Relaxed surfaces of Na2SrMnV2O8 (P21/c)

Miller indices refer to the conventional cell with roughly a = 13.8 Å, b = 5.6 Å, c = 9.7 Å, beta = 90.1°. A slab's termination, or an adsorbate's site, needn't be the most stable one. Unless it was free, the lattice is the bulk crystal's, which may come from another functional.

A (20-1) slab (8 Mn, 16 Na, 64 O, 8 Sr and 16 V atoms, net moment 40 μB), relaxed in r2SCAN+U with the first 56 atoms held:
112
Lattice="5.5421 0 0 0 23.6619 0 0 0 27.9679" pbc="T T F"
O 2.437 11.278 11.575
Na 2.927 19.179 11.569
O 1.725 2.278 11.651
O 5.456 6.862 11.718
Na 2.942 7.081 11.743
O 4.515 2.96 11.826
V 0.119 1.678 11.878
O 0.005 19.531 11.907
O 2.647 22.762 11.866
V 5.327 13.213 12.082
O 3.796 13.945 12.334
O 0.989 14.433 12.276
Sr 5.171 21.996 12.357
Mn 2.771 3.917 12.584
Mn 2.771 15.748 12.584
Sr 0.371 9.5 12.81
O 1.747 17.551 12.833
O 4.553 17.063 12.891
V 0.215 18.283 13.085
O 1.027 4.874 13.341
V 5.423 6.156 13.289
O 2.895 8.734 13.302
O 5.537 11.965 13.26
Na 2.6 0.753 13.424
O 0.086 0.972 13.449
O 3.817 5.557 13.516
Na 2.615 12.317 13.598
O 3.106 20.218 13.593
O 0.334 7.361 14.375
Na 5.386 15.262 14.37
O 2.857 2.945 14.519
Na 5.371 3.164 14.544
O 1.046 22.022 14.452
O 3.798 22.705 14.627
O 2.766 15.614 14.708
O 0.124 18.845 14.666
V 2.652 21.423 14.679
V 2.986 9.296 14.883
O 4.518 10.028 15.135
O 1.782 10.516 15.077
Sr 3.142 18.079 15.158
Mn 0 0 15.384
Mn 0 11.831 15.384
Sr 2.4 5.583 15.611
O 1.024 13.634 15.634
O 3.76 13.146 15.692
V 2.556 14.366 15.885
O 1.744 0.957 16.142
V 2.89 2.239 16.09
O 5.418 4.817 16.102
O 2.776 8.048 16.061
Na 0.171 20.498 16.225
O 2.685 20.717 16.25
O 4.496 1.639 16.317
Na 0.156 8.4 16.399
O 5.208 16.301 16.393
O 2.807 16.537 7.816
O 3.094 4.037 8.342
O 1.172 6.178 8.865
Na 5.13 22.726 8.891
O 2.613 11.114 8.974
Na 0.127 10.887 9.15
O 2.81 23.436 9.108
V 2.693 5.463 9.184
O 3.933 6.627 9.271
V 2.855 17.149 9.313
Sr 3.164 2.085 9.728
O 4.334 17.964 9.706
O 1.592 18.273 9.679
Mn 0.034 7.685 9.771
Mn 0.03 19.547 9.834
O 1.043 21.406 10.001
O 3.874 21.083 10.127
Sr 2.546 13.38 10.174
V 2.564 22.18 10.257
O 1.577 8.928 10.429
V 2.804 10.144 10.355
O 5.391 12.744 10.44
Na 0.049 4.842 10.511
O 4.409 9.474 10.463
O 2.653 15.79 10.465
O 5.227 0.597 10.655
Na 0.24 16.468 10.698
O 2.519 4.882 10.815
O 5.29 22.697 17.153
O 2.456 3.32 17.313
Na 3.011 11.111 17.27
O 5.424 11.789 17.503
O 2.62 14.835 17.528
O 1.638 18.105 17.505
O 4.348 18.651 17.539
Na 2.82 22.737 17.457
V 0.033 17.435 17.613
V 5.335 5.399 17.711
O 1.103 6.496 17.84
Sr 5.317 14.199 17.794
O 3.814 6.173 17.967
Mn 2.802 8.032 18.133
Sr 0.393 1.832 18.24
Mn 2.805 19.894 18.197
O 4.363 9.306 18.289
O 1.563 9.615 18.262
V 0.084 10.43 18.654
O 1.162 20.952 18.697
Na 2.898 16.692 18.818
V 5.464 22.116 18.784
O 0.039 4.143 18.86
O 5.384 16.464 18.994
Na 2.359 4.853 19.077
O 3.943 21.401 19.103
O 0.323 23.542 19.626
O 0.036 11.042 20.152

A (010) slab (8 Mn, 16 Na, 64 O, 8 Sr and 16 V atoms, net moment 40 μB), relaxed in r2SCAN+U with the first 50 atoms held:
112
Lattice="9.6307 0 0 -0.0136 13.7625 0 0 0 27.2062" pbc="T T F"
O 0.884 7.896 11.229
Sr 5.208 10.331 11.846
O 7.858 10.302 11.883
Na 7.878 1.157 12.047
V 7.853 4.999 12.003
O 2.899 1.009 12.132
V 1.411 1.876 12.098
O 8.316 3.386 12.094
Na 8.189 8.051 12.061
Mn 4.815 0 12.218
O 6.153 5.232 12.212
Mn 4.809 6.881 12.218
O 3.464 8.531 12.223
O 1.301 10.377 12.341
V 8.206 11.886 12.337
O 6.718 12.754 12.303
Na 1.428 5.711 12.374
V 1.764 8.764 12.432
Na 1.739 12.606 12.388
Sr 4.41 3.431 12.589
O 1.76 3.461 12.552
O 0.338 1.173 13.245
O 8.734 5.866 13.206
O 6.13 8.133 13.242
O 4.011 12.05 13.264
O 8.826 12.05 13.943
O 5.153 1.173 13.962
O 3.918 5.866 14
O 1.315 8.133 13.964
Sr 9.225 3.431 14.617
O 6.575 3.461 14.654
Na 6.243 5.711 14.832
V 6.579 8.764 14.774
Na 6.554 12.606 14.818
O 6.116 10.377 14.865
V 3.391 11.886 14.869
O 1.903 12.754 14.903
Mn 0 0 14.989
O 1.338 5.232 14.994
Mn -0.007 6.881 14.989
O 8.279 8.531 14.983
O 7.714 1.009 15.074
V 6.227 1.876 15.108
O 3.501 3.386 15.112
Na 3.374 8.051 15.145
Na 3.063 1.157 15.159
V 3.038 4.999 15.203
O 3.042 10.302 15.323
Sr 0.392 10.331 15.36
O 5.699 7.896 15.977
O 3.816 11.886 7.759
O 6.095 8.059 7.897
O 5.395 1.009 8.439
Na 5.825 12.474 8.54
O 3.855 5.92 8.607
Na 3.887 8.24 8.633
Na 6.069 5.689 9.003
O 6.721 3.426 9.094
O 1.433 12.522 9.113
V 6.779 8.752 9.229
V 3.031 11.734 9.181
O 8.548 8.404 9.286
O 6.517 10.429 9.327
O 7.975 1.068 9.529
V 6.365 1.813 9.504
Sr 9.148 3.459 9.482
O 1.227 5.255 9.461
O 2.682 10.079 9.501
Mn 0.025 0.016 9.599
Na 3.375 1.155 9.603
Mn 0.092 6.86 9.625
O 3.402 3.407 9.748
V 2.997 5.028 9.724
Sr 0.241 10.328 10.012
O 8.276 5.614 10.443
O 4.029 12.453 10.442
O 0.866 1.688 10.453
O 5.939 8.028 10.566
O 5.67 1.638 11.114
O 9.294 12.57 11.194
O 3.442 5.614 11.296
O 8.257 5.614 15.91
O 4.478 12.57 16.012
O 0.854 1.638 16.092
O 1.123 8.028 16.641
O 5.682 1.688 16.753
O 3.461 5.614 16.763
O 8.844 12.453 16.764
Sr 5.056 10.328 17.195
O 8.217 3.407 17.458
V 7.813 5.028 17.482
Mn 4.841 0.016 17.607
Na 8.19 1.155 17.603
Mn 4.907 6.86 17.581
O 3.16 1.068 17.677
V 1.549 1.813 17.702
Sr 4.333 3.459 17.724
O 6.042 5.255 17.745
O 7.498 10.079 17.705
O 3.732 8.404 17.92
O 1.702 10.429 17.879
V 1.964 8.752 17.977
V 7.846 11.734 18.026
O 1.906 3.426 18.112
O 6.248 12.522 18.093
Na 1.254 5.689 18.203
O 8.67 5.92 18.599
Na 8.702 8.24 18.573
Na 1.009 12.474 18.666
O 0.58 1.009 18.768
O 1.28 8.059 19.309
O 8.631 11.886 19.447

A (201) slab (8 Mn, 16 Na, 64 O, 8 Sr and 16 V atoms, net moment 40 μB), relaxed in r2SCAN+U with the first 46 atoms held:
112
Lattice="5.5421 0 0 0 23.684 0 0 0 27.0896" pbc="T T F"
O 0.124 0.882 11.339
O 0.005 21.733 11.585
V 0.119 3.977 11.694
Sr 3.142 1.595 11.904
O 0.086 5.692 11.853
V 5.327 16.108 11.908
Na 2.927 21.527 12.027
Na 2.6 5.74 12.069
Mn 0 7.838 12.146
Mn 0 19.68 12.146
Na 2.942 9.936 12.223
Na 2.615 17.832 12.264
O 5.456 9.984 12.438
Sr 2.4 14.081 12.387
V 0.215 23.251 12.383
V 5.423 11.698 12.597
O 5.537 17.627 12.707
O 5.418 14.794 12.952
O 3.817 12.108 13.091
O 5.208 3.34 13.186
O 1.747 23.25 13.158
O 3.798 7.432 13.296
O 1.782 19.815 13.489
O 4.553 23.464 13.601
O 1.027 12.163 13.793
O 2.437 16.255 13.903
O 4.518 20.028 13.932
O 1.046 7.487 13.999
O 2.647 4.801 14.138
O 2.766 1.968 14.383
V 2.652 7.896 14.493
Sr 5.171 5.514 14.702
O 2.685 9.611 14.651
V 2.986 20.027 14.707
Na 5.386 1.762 14.825
Na 0.171 9.659 14.867
Mn 2.771 11.757 14.944
Mn 2.771 23.599 14.944
Na 5.371 13.855 15.021
Na 0.156 21.751 15.063
V 2.556 3.486 15.181
O 2.857 13.903 15.236
Sr 0.371 18 15.185
V 2.89 15.617 15.395
O 2.776 21.546 15.505
O 2.895 18.713 15.75
O 4.014 23.666 7.928
O 1.683 11.979 8.119
O 4.459 11.912 8.396
O 3.174 20.363 8.437
O 1.256 23.287 8.359
O 2.062 8.382 8.484
V 2.701 0.246 8.918
O 2.938 17.627 8.908
Na 0.018 1.527 9.035
V 2.98 12.17 9.144
Sr 5.122 21.765 9.126
O 2.468 1.986 9.214
Na 0.281 13.543 9.163
Sr 0.432 10.238 9.444
Na 5.293 17.775 9.364
O 2.693 5.875 9.536
Na 0.213 6.325 9.453
Mn 2.799 3.891 9.567
Mn 2.688 15.784 9.562
V 2.688 19.246 9.552
V 2.814 7.643 9.75
O 2.857 13.868 9.814
O 4.471 8.09 10.079
O 1.049 19.476 10.09
O 2.758 10.965 10.318
O 4.65 3.501 10.368
O 3.149 23.196 10.417
O 0.869 15.95 10.557
O 3.735 19.428 10.916
O 1.818 7.993 11.103
O 0.316 12.409 11.141
O 3.738 16.127 11.273
O 1.781 3.641 11.364
O 4.552 15.954 15.726
O 0.967 3.468 15.816
O 3.087 7.186 15.948
O 4.589 11.601 15.987
O 0.964 0.167 16.173
O 3.64 3.644 16.533
O 1.879 16.094 16.721
O 0.377 20.082 16.673
O 5.529 8.63 16.771
O 3.82 0.119 17
O 1.7 11.505 17.01
O 0.086 5.727 17.276
V 0.043 11.952 17.34
V 5.459 0.349 17.538
Mn 5.459 3.811 17.528
Mn 0.028 15.704 17.523
Sr 3.203 9.357 17.645
Na 2.984 13.269 17.636
O 5.464 13.72 17.554
Na 2.522 1.82 17.725
Na 3.052 6.051 17.927
V 0.209 7.425 17.946
O 5.239 17.609 17.875
Sr 2.351 21.514 17.963
Na 2.789 18.068 18.054
O 0.167 1.967 18.182
V 5.472 19.349 18.172
O 4.833 11.213 18.606
O 1.688 7.683 18.694
O 4.027 19.992 18.731
O 0.403 22.916 18.653
O 4.454 7.616 18.971
O 1.243 19.613 19.162

A (10-1) slab (8 Mn, 16 Na, 64 O, 8 Sr and 16 V atoms, net moment 40 μB), relaxed in r2SCAN+U with the first 48 atoms held:
112
Lattice="5.5421 0 0 0 16.7898 0 0 0 31.4431" pbc="T T F"
Sr 0.371 2.58 12.099
O 2.895 2.023 12.818
O 5.208 10.187 13.208
O 1.024 7.419 13.381
V 2.556 8.194 13.375
O 1.725 12.175 13.416
O 4.515 12.877 13.353
O 3.76 6.979 13.599
Mn 0 5.637 13.748
Mn 2.771 14.032 13.748
V 5.423 16.378 13.666
V 0.119 11.685 13.83
O 1.782 4.295 13.897
V 2.986 3.079 14.121
O 4.518 3.854 14.115
O 1.027 15.186 14.143
O 3.817 15.888 14.08
O 0.334 1.086 14.288
O 2.647 9.251 14.678
Sr 5.171 8.693 15.397
O 0.086 11.544 15.546
O 2.776 2.297 15.648
Na 2.927 5.774 15.594
Na 2.6 11.329 15.596
Na 0.156 2.741 15.849
O 0.005 6.218 15.795
Na 5.371 13.976 15.847
O 2.857 13.761 15.897
Sr 2.4 16.612 16.046
O 5.418 16.054 16.765
O 3.106 7.429 17.155
O 1.747 4.661 17.329
V 0.215 5.436 17.322
O 3.798 10.119 17.3
O 1.046 9.417 17.363
O 4.553 4.22 17.547
V 2.89 13.619 17.613
Mn 2.771 2.878 17.695
Mn 0 11.273 17.695
O 0.989 1.537 17.844
V 2.652 8.927 17.777
O 4.496 13.13 18.027
V 5.327 0.321 18.069
O 3.796 1.096 18.062
O 1.744 12.428 18.09
O 2.437 15.118 18.235
O 0.124 6.493 18.625
Sr 3.142 5.935 19.344
O 5.412 11.445 7.839
Na 3.143 11.497 7.778
O 2.72 2.894 8.021
Na 0.246 2.618 8.283
Sr 2.636 5.281 8.489
O 0.055 4.84 8.724
O 1.891 10.011 9.104
V 0.313 10.777 9.287
O 3.108 13.038 9.316
O 1.087 15.056 9.485
O 3.769 15.813 9.613
V 2.885 2.401 9.654
O 4.635 9.639 9.803
O 4.014 6.735 9.932
Mn 2.931 8.516 9.892
V 2.664 14.546 9.915
Mn 0.002 16.683 9.894
O 4.481 1.831 9.981
O 1.317 6.894 10.004
O 1.608 1.335 10.071
V 5.495 5.87 10.095
O 2.581 3.884 10.452
O 0.434 11.87 10.593
Sr 3.08 11.559 11.365
Na 0.16 13.961 11.464
O 5.464 5.064 11.612
Na 0.118 8.694 11.62
O 2.64 14.313 11.644
O 2.658 9.02 11.862
Na 2.928 16.718 11.865
Na 2.802 5.519 11.966
O 5.49 16.592 11.961
Na 0.031 2.996 19.477
O 2.719 8.713 19.482
Na 0.157 8.587 19.578
O 5.429 16.284 19.581
O 2.692 3.451 19.831
O 5.411 10.992 19.8
Na 2.889 16.611 19.823
Na 2.931 11.344 19.979
Sr 0.309 13.746 20.078
O 3.205 13.435 20.85
O 5.352 4.631 20.991
V 2.724 2.645 21.349
O 4.088 1.621 21.439
O 4.379 7.181 21.372
O 1.243 1.78 21.511
O 1.71 6.684 21.462
Mn 2.773 8.622 21.549
V 5.435 10.758 21.528
Mn 0.159 -0.001 21.551
O 1.864 15.666 21.64
V 0.114 6.115 21.789
O 0.998 9.492 21.83
O 3.858 10.249 21.958
O 0.337 12.267 22.127
V 3.084 14.527 22.156
O 4.662 15.294 22.339
O 2.826 3.675 22.719
Sr 5.407 3.234 22.954
Na 3.017 5.897 23.16
O 5.491 5.621 23.422
O 2.641 13.86 23.605
Na 0.372 13.808 23.665
